Relaxed structures: Fm-3m Au(111) on P6/mmm LaGa2(0001)

9 cells of Au(111) on 4 of LaGa2(0001), with [1-10] along [11-20]; the film is strained by −1.8% and −1.8% in the plane and +2.5% along its normal. The learned potential PET-MAD placed the film on the substrate, for up to three pairs of terminations. DFT then relaxed up to 6 Å on each side of the interface, with the rest of the substrate held and the rest of the film rigid, and the same atoms of each slab alone.

The strained slab of Fm-3m Au(111) alone (Au45), relaxed in r2SCAN+rVV10:
45
Lattice="8.5663 0 0 -4.2831 7.4186 0 0 0 23.04" pbc="T T F"
Au -1.178 2.245 6.654
Au 1.677 2.244 6.654
Au 4.532 2.244 6.654
Au -2.606 4.717 6.653
Au 0.25 4.718 6.654
Au 3.105 4.717 6.654
Au -4.034 7.19 6.654
Au -1.178 7.19 6.653
Au 1.677 7.19 6.654
Au 0.218 1.418 9.104
Au 3.073 1.418 9.104
Au 5.929 1.418 9.104
Au -1.21 3.891 9.104
Au 1.645 3.891 9.104
Au 4.501 3.891 9.104
Au -2.637 6.364 9.104
Au 0.218 6.364 9.104
Au 3.073 6.364 9.104
Au 1.593 0.609 11.525
Au 4.448 0.609 11.525
Au 7.304 0.609 11.525
Au 0.165 3.081 11.525
Au 3.021 3.081 11.525
Au 5.876 3.081 11.525
Au -1.263 5.554 11.525
Au 1.593 5.554 11.525
Au 4.448 5.554 11.525
Au -1.263 2.252 13.961
Au 1.593 2.252 13.961
Au 4.448 2.252 13.961
Au -2.69 4.725 13.961
Au 0.165 4.725 13.961
Au 3.021 4.725 13.961
Au -4.118 7.198 13.961
Au -1.263 7.198 13.961
Au 1.593 7.198 13.961
Au 0.167 1.429 16.459
Au 3.022 1.429 16.459
Au 5.877 1.429 16.459
Au -1.261 3.902 16.459
Au 1.594 3.902 16.459
Au 4.45 3.902 16.459
Au -2.689 6.375 16.459
Au 0.167 6.375 16.459
Au 3.022 6.375 16.459

The interface (Au45Ga24La12), relaxed in r2SCAN+rVV10:
81
Lattice="8.5663 0 0 -4.2831 7.4186 0 0 0 35.84" pbc="T T F"
La 0.001 0.001 6.51
La 4.284 0.001 6.51
La -2.141 3.71 6.51
La 2.142 3.71 6.51
Ga 2.144 1.233 8.418
Ga 6.427 1.233 8.418
Ga 0.003 2.468 8.445
Ga 4.286 2.468 8.445
Ga 0.002 4.942 8.418
Ga 4.286 4.942 8.418
Ga -2.138 6.178 8.445
Ga 2.145 6.178 8.445
La 0.008 0 10.757
La 4.291 0 10.757
La -2.134 3.709 10.757
La 2.149 3.709 10.757
Ga 2.142 1.236 12.904
Ga 6.425 1.236 12.904
Ga 0 2.473 12.904
Ga 4.283 2.473 12.904
Ga 0 4.946 12.904
Ga 4.283 4.946 12.904
Ga -2.142 6.182 12.904
Ga 2.142 6.182 12.904
La 4.31 0.023 15.168
La 8.541 0.005 15.169
La 2.155 3.702 15.175
La 6.411 3.677 15.174
Ga 0.02 2.481 17.14
Ga 4.303 4.958 17.128
Ga -2.129 6.175 17.133
Ga 2.13 1.206 17.15
Ga -0.026 4.95 17.15
Ga 2.137 6.144 17.203
Ga 4.254 2.48 17.258
Ga 6.436 1.23 17.378
Au -1.919 4.524 19.349
Au -0.491 7.019 19.346
Au -3.38 7.038 19.369
Au 0.958 4.539 19.529
Au -0.483 2.081 19.625
Au 2.36 2.078 19.577
Au 5.213 2.073 19.627
Au 3.802 4.559 19.617
Au 2.363 7.013 19.62
Au -1.993 6.232 21.867
Au 0.875 1.268 21.993
Au 3.72 1.263 21.985
Au 6.583 1.282 22.009
Au -0.582 3.783 21.964
Au 2.288 3.757 21.995
Au 5.172 3.765 21.991
Au 0.83 6.238 21.968
Au 3.736 6.237 22.002
Au 2.237 0.492 24.388
Au 5.092 0.492 24.388
Au 7.948 0.492 24.388
Au 0.809 2.965 24.388
Au 3.665 2.965 24.388
Au 6.52 2.965 24.388
Au -0.619 5.437 24.388
Au 2.237 5.437 24.388
Au 5.092 5.437 24.388
Au -0.618 2.135 26.824
Au 2.237 2.135 26.824
Au 5.093 2.135 26.824
Au -2.046 4.608 26.824
Au 0.809 4.608 26.824
Au 3.665 4.608 26.824
Au -3.474 7.081 26.824
Au -0.618 7.081 26.824
Au 2.237 7.081 26.824
Au 0.811 1.312 29.322
Au 3.666 1.312 29.322
Au 6.522 1.312 29.322
Au -0.617 3.785 29.322
Au 2.238 3.785 29.322
Au 5.094 3.785 29.322
Au -2.045 6.258 29.322
Au 0.811 6.258 29.322
Au 3.666 6.258 29.322
